Relaxed point defects in HfNb5C6 (C2/m)

Each is one defect in a periodic cell, named by the atoms that it adds and removes. Nearby atoms may have rearranged, and its site needn't be the most stable one. Unless it was free, the lattice is the bulk crystal's, which may come from another functional.

One interstitial He atom (C36HeHf6Nb30), relaxed in PBEsol with the lattice free:
73
Lattice="-6.4113 4.7525 -5.1885 -6.417 -4.7554 -5.1842 -3.6486 -0.0068 10.3533" pbc="T T T"
Nb -11.004 -0.044 -7.779
C -10.095 -1.619 -6.501
C -12.823 -0.022 -6.498
C -10.093 1.574 -6.505
Nb -6.441 -1.588 -5.202
Hf -9.172 -0.021 -5.184
Nb -11.906 1.56 -5.217
Nb -6.422 1.565 -5.172
Nb -9.169 3.152 -5.184
Hf -6.434 4.726 -5.197
C -5.508 -3.18 -3.878
C -8.249 -1.617 -3.88
C -11.013 -0.02 -3.902
C -5.514 -0.023 -3.891
C -8.246 1.578 -3.876
C -5.499 3.142 -3.875
Nb -7.32 -3.192 -2.606
Nb -10.08 -1.596 -2.61
Nb -4.588 -1.588 -2.594
Nb -12.832 -0.017 -2.632
Nb -7.337 -0.018 -2.606
Nb -10.085 1.561 -2.627
Nb -4.594 1.558 -2.601
Nb -7.342 3.158 -2.597
C -11.928 1.583 -1.451
C -9.168 -3.172 -1.336
C -11.915 -1.61 -1.334
C -6.424 -1.609 -1.327
C -14.646 -0.024 -1.315
C -9.151 -0.015 -1.312
C -3.657 -0.016 -1.305
C -6.418 1.577 -1.325
C -9.164 3.143 -1.33
Nb -8.245 -1.607 -0.02
Hf -10.973 -0.066 -0.032
Hf -5.501 -0.016 -0.017
Nb -8.237 1.566 -0.006
Nb -2.755 1.568 -0.014
Nb -5.502 3.16 -0.015
He -11.795 1.462 0.535
C -7.328 -3.173 1.292
C -10.073 -1.61 1.291
C -4.581 -1.604 1.297
C -12.877 -0.075 1.303
C -7.344 -0.013 1.272
C -1.854 -0.01 1.289
C -9.974 1.579 1.343
C -4.575 1.581 1.293
C -7.32 3.14 1.292
Nb -6.416 -1.596 2.545
Nb -9.183 -3.205 2.563
Nb -11.915 -1.612 2.572
Nb -9.137 -0.029 2.589
Nb -3.659 -0.003 2.579
Nb -6.396 1.545 2.584
Nb -9.128 3.156 2.585
Nb -11.898 1.56 2.703
C -8.251 -1.614 3.849
C -11.003 -3.182 3.856
C -10.979 -0.028 3.87
C -5.49 -0.015 3.864
C -8.245 1.573 3.857
C -10.988 3.139 3.853
Nb -7.457 -3.183 5.117
Nb -4.535 -1.469 5.124
Hf -7.326 -0.017 5.169
Hf -1.827 -0.003 5.166
Nb -4.58 1.573 5.168
Nb -7.323 3.134 5.169
C -6.404 -1.617 6.486
C -3.667 -0.02 6.462
C -6.404 1.573 6.478
Nb -5.494 -0.012 7.753
